Relaxed structures: I41md NbP(001) on Fm-3m CaS(100)

8 cells of NbP(001) on 5 of CaS(100), with [110] along [01-3]; the film is strained by −4.7% and −4.7% in the plane and +4.3% along its normal. The learned potential PET-MAD placed the film on the substrate, for up to three pairs of terminations. DFT then relaxed up to 6 Å on each side of the interface, with the rest of the substrate held and the rest of the film rigid, and the same atoms of each slab alone.

The interface (35 Ca, 40 Nb, 40 P and 35 S atoms), relaxed in r2SCAN+rVV10:
150
Lattice="4.0193 8.0386 0 -8.0386 4.0193 0 0 0 46.08" pbc="T T F"
S -2.006 2.008 6.85
S -6.026 6.027 6.85
S -2.006 6.027 6.85
S 2.013 6.027 6.85
S -2.006 10.046 6.85
Ca -4.016 4.017 6.931
Ca 0.003 4.017 6.931
Ca -4.016 8.036 6.931
Ca 0.003 8.036 6.931
Ca -4.016 12.055 6.931
S 0 -0.001 9.725
Ca -2.007 2.009 9.69
S -4.019 4.019 9.725
S 0 4.019 9.725
Ca -6.027 6.028 9.69
Ca -2.007 6.028 9.69
Ca 2.012 6.028 9.69
S -4.019 8.038 9.725
S 0 8.038 9.725
Ca -2.007 10.047 9.69
Ca 0 0 12.547
S -2.01 2.01 12.547
Ca -4.019 4.019 12.547
Ca 0 4.019 12.547
S -6.029 6.029 12.547
S -2.01 6.029 12.547
S 2.01 6.029 12.547
Ca -4.019 8.039 12.547
Ca 0 8.039 12.547
S -2.01 10.048 12.547
S 0 0 15.389
Ca -2.01 2.01 15.389
S -4.019 4.019 15.389
S 0 4.019 15.389
Ca -6.029 6.029 15.389
Ca -2.01 6.029 15.389
Ca 2.01 6.029 15.389
S -4.019 8.039 15.389
S 0 8.039 15.389
Ca -2.01 10.048 15.389
Ca 0 0 18.232
S -2.01 2.01 18.232
Ca -4.019 4.019 18.232
Ca 0 4.019 18.232
S -6.029 6.029 18.232
S -2.01 6.029 18.232
S 2.01 6.029 18.232
Ca -4.019 8.039 18.232
Ca 0 8.039 18.232
S -2.01 10.048 18.232
S -8.02 4.022 21.009
S -0.018 4.017 21.009
Ca 2.01 6.029 20.997
S -4.011 8.024 21.021
S -0.007 8.053 21.021
Ca -2.01 2.012 21.091
S -4.019 4.019 21.144
Ca -6.027 6.026 21.091
Ca -2.011 6.031 21.087
Ca -2.007 10.046 21.087
Ca 0.07 4.067 23.729
Ca 3.951 7.992 23.729
S 2.01 6.029 23.757
Ca 0.062 7.981 23.756
Ca -4.08 8.097 23.755
Ca -4.018 4.019 23.983
S -1.931 1.962 24.06
S -6.105 6.078 24.06
S -1.952 6.114 24.103
S -2.065 9.964 24.103
Nb 0.001 2.01 26.314
Nb 2.01 6.031 26.311
Nb -2.009 8.04 26.324
Nb -1.064 5.093 26.478
Nb -5.093 6.918 26.498
Nb 1.076 9.162 26.498
Nb -2.954 10.986 26.478
Nb -4.019 4.021 26.839
P 0.967 4.048 27.364
P 0.048 7.097 27.367
P 3.054 8.012 27.365
P -4.066 8.983 27.367
P -1.885 3.069 27.485
P -6.153 4.972 27.485
P -3.018 6.115 27.488
P -1 9.965 27.488
Nb 0.485 5.529 29.329
Nb -4.501 10.551 29.33
Nb -1.494 1.494 29.36
Nb -5.521 3.513 29.405
Nb -2.515 4.529 29.405
Nb -6.542 6.548 29.36
Nb -3.522 7.557 29.396
Nb -0.495 8.523 29.396
P -3.5 2.5 30.442
P -0.494 3.521 30.432
P -7.542 4.521 30.432
P -4.536 5.542 30.442
P -1.501 6.529 30.44
P 1.528 7.512 30.419
P -5.544 8.568 30.419
P -2.515 9.551 30.44
Nb -2.008 3.016 32.382
Nb 1.006 4.021 32.382
Nb -6.027 5.025 32.382
Nb -3.013 6.03 32.382
Nb 0.002 7.035 32.382
Nb 3.016 8.04 32.382
Nb -4.018 9.045 32.382
Nb -1.003 10.049 32.382
P 0.002 2.012 33.413
P -4.017 4.022 33.413
P -1.003 5.027 33.413
P 2.012 6.032 33.413
P -5.022 7.036 33.413
P -2.007 8.041 33.413
P 1.007 9.046 33.413
P -3.012 11.056 33.413
Nb -3.514 2.513 35.335
Nb -0.499 3.518 35.335
Nb -7.533 4.522 35.335
Nb -4.518 5.527 35.335
Nb -1.504 6.532 35.335
Nb 1.51 7.537 35.335
Nb -5.523 8.542 35.335
Nb -2.509 9.547 35.335
P -1.505 1.506 36.384
P -5.524 3.516 36.384
P -2.509 4.521 36.384
P 0.505 5.526 36.384
P -6.529 6.53 36.384
P -3.514 7.535 36.384
P -0.5 8.54 36.384
P -4.519 10.55 36.384
Nb 0.007 2.01 38.335
Nb -4.013 4.02 38.335
Nb -0.998 5.025 38.335
Nb 2.016 6.03 38.335
Nb -5.018 7.034 38.335
Nb -2.003 8.039 38.335
Nb 1.011 9.044 38.335
Nb -3.008 11.054 38.335
P -2.006 3.016 39.352
P 1.009 4.021 39.352
P -6.025 5.025 39.352
P -3.011 6.03 39.352
P 0.004 7.035 39.352
P 3.018 8.04 39.352
P -4.016 9.045 39.352
P -1.001 10.049 39.352

The strained slab of I41md NbP(001) alone (40 Nb and 40 P atoms), relaxed in r2SCAN+rVV10:
80
Lattice="4.0193 8.0386 0 -8.0386 4.0193 0 0 0 25.92" pbc="T T F"
Nb 0.004 2.012 6.487
Nb -4.016 4.022 6.487
Nb -1.001 5.027 6.487
Nb 2.013 6.032 6.487
Nb -5.021 7.036 6.487
Nb -2.006 8.041 6.487
Nb 1.008 9.046 6.487
Nb -3.011 11.056 6.487
P -2.006 3.017 7.441
P 1.008 4.022 7.441
P -6.025 5.027 7.441
P -3.011 6.032 7.441
P 0.004 7.036 7.441
P 3.018 8.041 7.441
P -4.016 9.046 7.441
P -1.001 10.051 7.441
Nb -1.503 1.51 9.366
Nb -5.522 3.52 9.366
Nb -2.508 4.524 9.366
Nb 0.507 5.529 9.366
Nb -6.527 6.534 9.366
Nb -3.513 7.539 9.366
Nb -0.498 8.544 9.366
Nb -4.517 10.553 9.366
P -3.513 2.515 10.428
P -0.498 3.52 10.428
P -7.532 4.524 10.428
P -4.518 5.529 10.428
P -1.503 6.534 10.428
P 1.511 7.539 10.428
P -5.522 8.544 10.428
P -2.508 9.549 10.428
Nb -2.005 3.017 12.372
Nb 1.009 4.022 12.372
Nb -6.025 5.027 12.372
Nb -3.01 6.032 12.372
Nb 0.004 7.036 12.372
Nb 3.019 8.041 12.372
Nb -4.015 9.046 12.372
Nb -1 10.051 12.372
P 0.005 2.014 13.402
P -4.014 4.023 13.402
P -1 5.028 13.402
P 2.014 6.033 13.402
P -5.019 7.038 13.402
P -2.005 8.043 13.402
P 1.01 9.047 13.402
P -3.01 11.057 13.402
Nb -3.511 2.514 15.325
Nb -0.496 3.519 15.325
Nb -7.53 4.524 15.325
Nb -4.516 5.529 15.325
Nb -1.501 6.534 15.325
Nb 1.513 7.538 15.325
Nb -5.521 8.543 15.325
Nb -2.506 9.548 15.325
P -1.502 1.508 16.374
P -5.521 3.518 16.374
P -2.507 4.522 16.374
P 0.508 5.527 16.374
P -6.526 6.532 16.374
P -3.512 7.537 16.374
P -0.497 8.542 16.374
P -4.516 10.551 16.374
Nb 0.009 2.012 18.325
Nb -4.01 4.021 18.325
Nb -0.996 5.026 18.325
Nb 2.019 6.031 18.325
Nb -5.015 7.036 18.325
Nb -2 8.041 18.325
Nb 1.014 9.046 18.325
Nb -3.005 11.055 18.325
P -2.003 3.017 19.342
P 1.011 4.022 19.342
P -6.022 5.027 19.342
P -3.008 6.032 19.342
P 0.006 7.036 19.342
P 3.021 8.041 19.342
P -4.013 9.046 19.342
P -0.998 10.051 19.342
